Relaxed structures: Fm-3m PbS(100) on Ibam Na3AgO2(110)

4 cells of PbS(100) on 2 of Na3AgO2(110), with [001] along [001]; the film is strained by +1.4% and −1.9% in the plane and +0.3% along its normal. The learned potential PET-MAD placed the film on the substrate, for up to three pairs of terminations. DFT then relaxed up to 6 Å on each side of the interface, with the rest of the substrate held and the rest of the film rigid, and the same atoms of each slab alone.

The interface (20 Ag, 60 Na, 40 O, 32 Pb and 32 S atoms), relaxed in r2SCAN+rVV10:
184
Lattice="5.8319 0 0 0 12.0514 0 0 0 60.48" pbc="T T F"
Na 4.107 0.372 6.749
Na 1.192 6.398 6.749
O 5.536 1.925 7.241
O 2.62 7.951 7.241
Na 1.273 3.345 7.904
Na 4.37 3.701 7.865
Na 4.189 9.371 7.904
Na 1.454 9.727 7.865
O 0.104 5.243 8.429
O 3.02 11.269 8.429
Ag 2.864 1.202 9.078
Ag 5.754 1.171 9.128
Ag 2.838 7.196 9.128
Ag 5.78 7.227 9.078
O 2.88 3.207 9.661
O 5.796 9.233 9.661
Na 4.392 4.91 10.248
Na 1.476 10.936 10.248
Na 1.472 4.893 10.253
Na 4.388 10.919 10.253
O 0.014 0.518 11.105
O 2.93 6.544 11.105
Na 1.443 2.382 11.495
Na 4.363 2.386 11.49
Na 1.447 8.412 11.49
Na 4.359 8.408 11.495
O 5.826 4.226 11.931
O 2.91 10.252 11.931
Na 1.458 5.903 12.752
Na 4.374 5.903 12.752
Na 1.458 11.929 12.752
Na 4.374 11.929 12.752
O 2.916 1.617 13.236
O 0 7.643 13.236
Ag 0 3.59 13.911
Ag 2.916 3.59 13.911
Ag 0 9.616 13.911
Ag 2.916 9.616 13.911
O 2.916 5.564 14.585
O 0 11.589 14.585
Na 1.458 1.278 15.069
Na 4.374 1.278 15.069
Na 1.458 7.303 15.069
Na 4.374 7.303 15.069
O 0 2.949 15.895
O 2.916 8.975 15.895
Na 1.458 4.799 16.324
Na 4.374 4.799 16.324
Na 1.458 10.825 16.324
Na 4.374 10.825 16.324
O 2.916 0.623 16.752
O 0 6.649 16.752
Na 1.458 2.295 17.578
Na 4.374 2.295 17.578
Na 1.458 8.32 17.578
Na 4.374 8.32 17.578
O 2.916 4.035 18.062
O 0 10.06 18.062
Ag 0 6.008 18.737
Ag 2.916 6.008 18.737
Ag 0 12.034 18.737
Ag 2.916 12.034 18.737
O 0 1.955 19.411
O 2.916 7.981 19.411
Na 1.458 3.695 19.895
Na 4.374 3.695 19.895
Na 1.458 9.721 19.895
Na 4.374 9.721 19.895
O 0 5.367 20.721
O 2.916 11.392 20.721
Na 1.458 1.191 21.15
Na 4.374 1.191 21.15
Na 1.458 7.217 21.15
Na 4.374 7.217 21.15
O 2.916 3.041 21.578
O 0 9.067 21.578
Na 1.458 4.712 22.404
Na 4.374 4.712 22.404
Na 1.458 10.738 22.404
Na 4.374 10.738 22.404
O 0 0.426 22.888
O 2.916 6.452 22.888
Ag 0 2.4 23.563
Ag 2.916 2.4 23.563
Ag 0 8.425 23.563
Ag 2.916 8.425 23.563
O 0 4.373 24.237
O 2.916 10.398 24.237
Na 1.458 0.087 24.721
Na 4.374 0.087 24.721
Na 1.458 6.113 24.721
Na 4.374 6.113 24.721
O 0.012 7.791 25.538
O 2.911 1.765 25.554
Na 1.473 3.598 25.99
Na 4.378 3.587 26.01
Na 1.472 9.63 25.985
Na 4.377 9.627 25.973
O 2.919 5.446 26.388
O 5.819 11.501 26.356
Na 1.488 7.14 27.222
Na 4.401 7.08 27.179
Na 1.429 1.098 27.262
Na 4.327 1.09 27.293
O 2.961 8.816 27.794
O 5.819 2.74 27.914
Ag 0.021 10.83 28.3
Ag 0.071 4.748 28.373
Ag 2.959 4.856 28.391
Ag 2.937 10.794 28.441
O 0.048 6.74 28.928
O 2.799 0.722 29.062
Na 4.554 8.441 29.426
Na 1.587 2.581 29.698
Na 4.299 2.299 29.814
Na 1.575 8.284 29.761
O 0.14 10.056 30.203
O 3.114 4.158 30.342
Na 4.821 5.75 30.681
Na 1.713 11.708 30.866
Pb 4.438 10.554 31.715
S 3.705 7.927 32.085
Pb 2.735 4.472 32.525
S 2.684 1.743 32.777
S 5.656 4.336 32.899
Pb 5.758 1.651 33.078
Pb 0.484 7.728 33.066
S 0.75 10.417 33.219
S 5.785 1.547 35.773
Pb 2.884 1.613 35.777
Pb 5.813 4.588 35.815
S 0.046 7.556 35.806
Pb 0.093 10.614 35.915
S 2.908 4.432 35.95
Pb 3.017 7.696 35.966
S 3.011 10.454 35.997
Pb 0.048 1.519 38.848
S 2.964 1.519 38.848
S 0.048 4.532 38.848
Pb 2.964 4.532 38.848
Pb 0.048 7.545 38.848
S 2.964 7.545 38.848
S 0.048 10.557 38.848
Pb 2.964 10.557 38.848
S 0.048 1.519 41.829
Pb 2.964 1.519 41.829
Pb 0.048 4.532 41.829
S 2.964 4.532 41.829
S 0.048 7.545 41.829
Pb 2.964 7.545 41.829
Pb 0.048 10.557 41.829
S 2.964 10.557 41.829
Pb 0.048 1.519 44.811
S 2.964 1.519 44.811
S 0.048 4.532 44.811
Pb 2.964 4.532 44.811
Pb 0.048 7.545 44.811
S 2.964 7.545 44.811
S 0.048 10.557 44.811
Pb 2.964 10.557 44.811
S 0.048 1.519 47.792
Pb 2.964 1.519 47.792
Pb 0.048 4.532 47.792
S 2.964 4.532 47.792
S 0.048 7.545 47.792
Pb 2.964 7.545 47.792
Pb 0.048 10.557 47.792
S 2.964 10.557 47.792
Pb 0.051 1.516 50.9
S 2.97 1.507 50.946
S 0.054 4.52 50.946
Pb 2.967 4.529 50.9
Pb 0.051 7.542 50.9
S 2.97 7.533 50.946
S 0.054 10.546 50.946
Pb 2.967 10.555 50.9
S 0.053 1.498 53.676
Pb 2.964 1.518 53.724
Pb 0.048 4.531 53.724
S 2.969 4.511 53.676
S 0.053 7.524 53.676
Pb 2.964 7.544 53.724
S 2.969 10.537 53.676
Pb 0.048 10.557 53.724

The strained slab of Fm-3m PbS(100) alone (32 Pb and 32 S atoms), relaxed in r2SCAN+rVV10:
64
Lattice="5.8319 0 0 0 12.0514 0 0 0 34.56" pbc="T T F"
Pb 0.048 1.588 6.902
S 2.972 1.609 6.933
S 0.048 4.427 6.935
Pb 2.969 4.451 6.899
Pb 0.05 7.614 6.902
S 2.973 7.635 6.933
S 0.049 10.453 6.936
Pb 2.97 10.477 6.901
S 0.052 1.525 9.694
Pb 2.967 1.524 9.727
Pb 0.051 4.519 9.729
S 2.968 4.513 9.692
S 0.053 7.55 9.694
Pb 2.968 7.55 9.727
Pb 0.052 10.545 9.73
S 2.969 10.539 9.692
Pb 0.049 1.519 12.809
S 2.965 1.519 12.809
S 0.049 4.532 12.809
Pb 2.965 4.532 12.809
Pb 0.049 7.545 12.809
S 2.965 7.545 12.809
S 0.049 10.558 12.809
Pb 2.965 10.558 12.809
S 0.049 1.519 15.791
Pb 2.965 1.519 15.791
Pb 0.049 4.532 15.791
S 2.965 4.532 15.791
S 0.049 7.545 15.791
Pb 2.965 7.545 15.791
Pb 0.049 10.558 15.791
S 2.965 10.558 15.791
Pb 0.049 1.519 18.772
S 2.965 1.519 18.772
S 0.049 4.532 18.772
Pb 2.965 4.532 18.772
Pb 0.049 7.545 18.772
S 2.965 7.545 18.772
S 0.049 10.558 18.772
Pb 2.965 10.558 18.772
S 0.049 1.519 21.753
Pb 2.965 1.519 21.753
Pb 0.049 4.532 21.753
S 2.965 4.532 21.753
S 0.049 7.545 21.753
Pb 2.965 7.545 21.753
Pb 0.049 10.558 21.753
S 2.965 10.558 21.753
Pb 0.052 1.517 24.861
S 2.97 1.508 24.907
S 0.055 4.521 24.907
Pb 2.968 4.53 24.861
Pb 0.052 7.543 24.861
S 2.97 7.533 24.907
S 0.055 10.546 24.907
Pb 2.968 10.555 24.861
S 0.054 1.499 27.638
S 2.97 4.511 27.638
S 0.054 7.524 27.638
S 2.97 10.537 27.638
Pb 2.964 1.518 27.686
Pb 0.048 4.531 27.686
Pb 2.964 7.544 27.686
Pb 0.048 10.557 27.686
